Relaxed crystal structures

Cd4Nb3SbO14 (R-3m), relaxed in r2SCAN:
{"group": "R-3m", "cell": {"a": 7.345, "c": 17.929}, "sites": [["Cd", "3b", 0, 0, 0.5], ["Cd", "9e", 0.5, 0, 0], ["Sb", "3a", 0, 0, 0], ["Nb", "9d", 0.5, 0, 0.5], ["O", "6c", 0, 0, 0.376], ["O", "18h", 0.1279, 0.8721, 0.1894], ["O", "18h", 0.8701, 0.1299, 0.0595]]}
